Relaxed structures from a DFT study of the etch step (*Ge)SiF3 + HF(g) → *GeH + SiF4(g) (HF breaking the last Si-Ge back bond; once the site has reacted with 2 F2; Ge in place of two of the site's Si neighbours) on Si(100)-(2×1), with one F on each dimer atom

They can include metastable forms and reference structures, such as a clean host or a free molecule. Learned potentials proposed many of the starting structures, and made any amorphous part.

A slab (F13Ge2H17Si54), relaxed in r2SCAN+rVV10 with the first 32 atoms held:
86
Lattice="10.8715 0 0 0 10.8715 0 0 0 27.5" pbc="T T F"
H 0.806 0.806 6.004
H 6.24 0.804 6
H 1.912 1.912 6.004
H 7.35 1.914 6
H 3.523 3.523 6.004
H 8.957 3.522 6
H 4.63 4.63 6.004
H 10.068 4.632 6
H 0.804 6.24 6
H 6.241 6.241 6.004
H 1.914 7.35 6
H 7.348 7.348 6.004
H 3.522 8.957 6
H 8.959 8.959 6.004
H 4.632 10.068 6
H 10.066 10.066 6.004
Si 0 0 6.927
Si 5.436 0 6.927
Si 2.718 2.718 6.927
Si 8.154 2.718 6.927
Si 0 5.436 6.927
Si 5.436 5.436 6.927
Si 2.718 8.154 6.927
Si 8.154 8.154 6.927
Si 4.077 1.359 8.286
Si 9.513 1.359 8.286
Si 1.359 4.077 8.286
Si 6.795 4.077 8.286
Si 4.077 6.795 8.286
Si 9.513 6.795 8.286
Si 1.359 9.513 8.286
Si 6.795 9.513 8.286
Si 8.133 0.027 9.646
Si 5.461 2.702 9.646
Si 10.854 2.736 9.64
Si 2.703 5.456 9.646
Si 0.023 8.138 9.643
Si 5.424 8.15 9.644
Si 2.739 10.848 9.618
Si 8.151 5.428 9.659
Si 1.346 1.324 10.908
Si 4.079 4.076 10.94
Si 9.504 9.508 10.926
Si 6.739 6.757 10.996
Si 4.09 9.523 11.019
Si 6.805 1.379 11.082
Si 9.522 4.088 11.058
Si 1.393 6.822 11.068
Si 2.752 2.65 12.203
Si 8.137 8.152 12.244
Si 10.862 10.866 12.266
Si 5.367 5.389 12.377
Si 10.863 5.494 12.433
Si 2.742 8.223 12.437
Si 5.438 10.851 12.427
Si 8.161 2.763 12.476
Ge 1.29 3.855 13.626
Si 4.001 1.349 13.696
Si 9.553 1.306 13.722
Si 9.45 6.878 13.707
Si 6.89 9.497 13.708
Si 1.296 9.566 13.732
Si 6.761 4.153 13.809
Ge 4.16 6.876 13.824
F 2.664 4.5 14.714
Si 10.353 8.669 14.922
Si 8.673 10.38 14.923
Si 2.222 0.455 14.967
Si 0.463 2.109 15.004
Si 5.448 2.623 15.025
Si 7.713 5.974 14.992
Si 6.055 7.749 14.997
F 1.117 6.203 15.412
F 6.49 1.578 15.643
Si 2.691 6.389 15.622
F 2.692 7.89 16.187
F 4.638 3.207 16.258
F 8.311 5.584 16.418
F 2.667 0.086 16.454
F 0.09 2.578 16.483
F 5.663 8.242 16.463
F 10.65 8.354 16.459
F 8.364 10.689 16.459
F 3.153 5.565 16.905
F 5.778 5.492 17.026
H 4.88 5.304 17.193

A slab (F13Ge2H17Si54), relaxed in r2SCAN+rVV10 with the first 32 atoms held:
86
Lattice="10.8715 0 0 0 10.8715 0 0 0 27.5" pbc="T T F"
H 0.806 0.806 6.004
H 6.24 0.804 6
H 1.912 1.912 6.004
H 7.35 1.914 6
H 3.523 3.523 6.004
H 8.957 3.522 6
H 4.63 4.63 6.004
H 10.068 4.632 6
H 0.804 6.24 6
H 6.241 6.241 6.004
H 1.914 7.35 6
H 7.348 7.348 6.004
H 3.522 8.957 6
H 8.959 8.959 6.004
H 4.632 10.068 6
H 10.066 10.066 6.004
Si 0 0 6.927
Si 5.436 0 6.927
Si 2.718 2.718 6.927
Si 8.154 2.718 6.927
Si 0 5.436 6.927
Si 5.436 5.436 6.927
Si 2.718 8.154 6.927
Si 8.154 8.154 6.927
Si 4.077 1.359 8.286
Si 9.513 1.359 8.286
Si 1.359 4.077 8.286
Si 6.795 4.077 8.286
Si 4.077 6.795 8.286
Si 9.513 6.795 8.286
Si 1.359 9.513 8.286
Si 6.795 9.513 8.286
Si 8.135 0.024 9.648
Si 5.462 2.703 9.643
Si 10.858 2.737 9.642
Si 2.695 5.455 9.644
Si 0.018 8.135 9.642
Si 5.426 8.154 9.644
Si 2.738 10.85 9.615
Si 8.155 5.427 9.665
Si 1.346 1.318 10.91
Si 4.066 4.067 10.929
Si 9.5 9.499 10.933
Si 6.739 6.76 10.998
Si 4.093 9.533 11.017
Si 6.819 1.391 11.077
Si 9.537 4.093 11.066
Si 1.371 6.809 11.068
Si 2.75 2.643 12.206
Si 8.139 8.143 12.266
Si 10.859 10.861 12.266
Si 5.447 0.003 12.417
Si 5.348 5.389 12.353
Si 2.721 8.223 12.401
Si 8.184 2.765 12.478
Si 10.868 5.479 12.478
Si 9.58 1.31 13.737
Si 4.024 1.367 13.703
Ge 1.325 3.843 13.67
Si 6.893 9.53 13.701
Si 1.299 9.553 13.717
Si 6.763 4.173 13.766
Ge 4.116 6.876 13.778
Si 9.444 6.869 13.757
F 2.719 4.457 14.709
Si 2.267 0.417 14.948
Si 5.99 7.786 14.926
Si 10.361 8.676 14.935
Si 8.682 10.39 14.93
Si 0.523 2.057 15.02
Si 5.48 2.662 15.017
Si 7.617 6.024 14.966
F 9.438 3.989 15.534
F 1.178 6.174 15.502
F 6.526 1.609 15.62
Si 2.746 6.456 15.664
F 2.692 7.977 16.159
F 4.782 3.332 16.269
F 2.715 0.043 16.434
F 5.61 8.156 16.436
H 9.475 4.063 16.46
F 7.882 5.753 16.532
F 10.668 8.366 16.474
F 8.368 10.7 16.467
F 0.26 2.379 16.571
F 3.318 5.664 16.891

A slab (F13Ge2H17Si54), relaxed in r2SCAN+rVV10 with the first 32 atoms held:
86
Lattice="10.8715 0 0 0 10.8715 0 0 0 27.5" pbc="T T F"
H 0.806 0.806 6.004
H 6.24 0.804 6
H 1.912 1.912 6.004
H 7.35 1.914 6
H 3.523 3.523 6.004
H 8.957 3.522 6
H 4.63 4.63 6.004
H 10.068 4.632 6
H 0.804 6.24 6
H 6.241 6.241 6.004
H 1.914 7.35 6
H 7.348 7.348 6.004
H 3.522 8.957 6
H 8.959 8.959 6.004
H 4.632 10.068 6
H 10.066 10.066 6.004
Si 0 0 6.927
Si 5.436 0 6.927
Si 2.718 2.718 6.927
Si 8.154 2.718 6.927
Si 0 5.436 6.927
Si 5.436 5.436 6.927
Si 2.718 8.154 6.927
Si 8.154 8.154 6.927
Si 4.077 1.359 8.286
Si 9.513 1.359 8.286
Si 1.359 4.077 8.286
Si 6.795 4.077 8.286
Si 4.077 6.795 8.286
Si 9.513 6.795 8.286
Si 1.359 9.513 8.286
Si 6.795 9.513 8.286
Si 8.139 0.016 9.644
Si 5.481 2.672 9.622
Si 10.866 2.736 9.645
Si 2.688 5.465 9.643
Si 5.417 8.159 9.644
Si 10.863 8.161 9.634
Si 8.17 5.42 9.657
Si 2.734 10.857 9.657
Si 4.1 4.052 10.863
Si 1.372 1.382 10.964
Si 1.319 6.831 11.038
Si 6.771 6.781 10.962
Si 9.499 9.527 10.965
Si 6.812 1.346 11.075
Si 9.547 4.088 11.065
Si 4.066 9.479 11.063
Si 0.005 0.025 12.289
Si 2.772 2.77 12.261
Si 5.39 5.374 12.256
Si 8.124 8.153 12.287
Si 8.203 2.722 12.439
Si 5.435 10.828 12.433
Si 0.006 5.485 12.469
Si 2.667 8.144 12.461
Si 4.036 1.38 13.674
Si 6.78 4.123 13.683
Ge 3.843 6.46 13.739
Si 9.63 1.38 13.766
Ge 1.685 4.305 13.758
Si 9.437 6.87 13.763
Si 6.773 9.404 13.765
Si 1.294 9.582 13.763
Si 2.251 0.527 14.933
Si 0.658 2.363 14.948
Si 7.616 5.924 14.942
Si 5.765 7.505 14.92
Si 10.334 8.696 14.95
Si 8.63 10.401 14.946
Si 5.411 2.745 14.984
F 6.347 1.801 15.867
F 4.545 3.617 15.998
F 2.607 7.808 16.265
F 2.684 0.157 16.434
F 0.116 5.625 16.357
F 5.351 7.934 16.432
F 0.24 2.687 16.465
F 7.968 5.525 16.455
F 10.639 8.384 16.491
F 8.301 10.726 16.477
H 3.433 7.962 16.667
F 2.158 4.685 17.522
Si 0.78 5.38 17.759
F 1.004 6.73 18.5
F 10.72 4.482 18.624

A slab (F9Ge2H17Si53), relaxed in r2SCAN+rVV10 with the first 32 atoms held:
81
Lattice="10.8715 0 0 0 10.8715 0 0 0 27.5" pbc="T T F"
H 0.806 0.806 6.004
H 6.24 0.804 6
H 1.912 1.912 6.004
H 7.35 1.914 6
H 3.523 3.523 6.004
H 8.957 3.522 6
H 4.63 4.63 6.004
H 10.068 4.632 6
H 0.804 6.24 6
H 6.241 6.241 6.004
H 1.914 7.35 6
H 7.348 7.348 6.004
H 3.522 8.957 6
H 8.959 8.959 6.004
H 4.632 10.068 6
H 10.066 10.066 6.004
Si 0 0 6.927
Si 5.436 0 6.927
Si 2.718 2.718 6.927
Si 8.154 2.718 6.927
Si 0 5.436 6.927
Si 5.436 5.436 6.927
Si 2.718 8.154 6.927
Si 8.154 8.154 6.927
Si 4.077 1.359 8.286
Si 9.513 1.359 8.286
Si 1.359 4.077 8.286
Si 6.795 4.077 8.286
Si 4.077 6.795 8.286
Si 9.513 6.795 8.286
Si 1.359 9.513 8.286
Si 6.795 9.513 8.286
Si 2.729 0 9.648
Si 8.132 0.02 9.646
Si 5.455 2.695 9.643
Si 10.867 2.731 9.644
Si 8.164 5.421 9.636
Si 2.699 5.452 9.644
Si 0.019 8.132 9.64
Si 5.42 8.165 9.641
Si 4.089 4.082 10.932
Si 6.79 6.785 10.945
Si 9.516 9.512 10.928
Si 1.379 1.391 10.977
Si 9.506 4.067 11.034
Si 4.073 9.515 11.04
Si 6.786 1.355 11.075
Si 1.362 6.794 11.064
Si 2.768 2.76 12.32
Si 5.437 5.415 12.275
Si 8.144 8.162 12.259
Si 0.003 10.87 12.26
Si 8.168 2.716 12.443
Si 10.818 5.459 12.42
Si 2.72 8.173 12.428
Si 5.417 10.853 12.455
Si 9.503 1.231 13.717
Si 4.003 1.373 13.749
Ge 1.197 3.905 13.745
Si 6.777 4.136 13.715
Ge 4.16 6.794 13.735
Si 9.44 6.851 13.72
Si 1.299 9.547 13.711
Si 6.839 9.452 13.733
H 3.358 5.883 14.651
Si 10.372 8.635 14.918
Si 8.637 10.316 14.94
Si 2.195 0.443 14.961
Si 0.39 2.049 14.993
Si 5.428 2.733 15.022
Si 7.665 5.938 14.952
Si 5.978 7.67 14.966
F 1.888 4.768 15.13
F 6.411 1.767 15.828
F 4.614 3.58 16.09
F 2.618 0.036 16.449
F 8.071 5.524 16.444
F 10.768 8.253 16.42
F 0.015 2.48 16.483
F 5.594 8.063 16.469
F 8.327 10.667 16.468
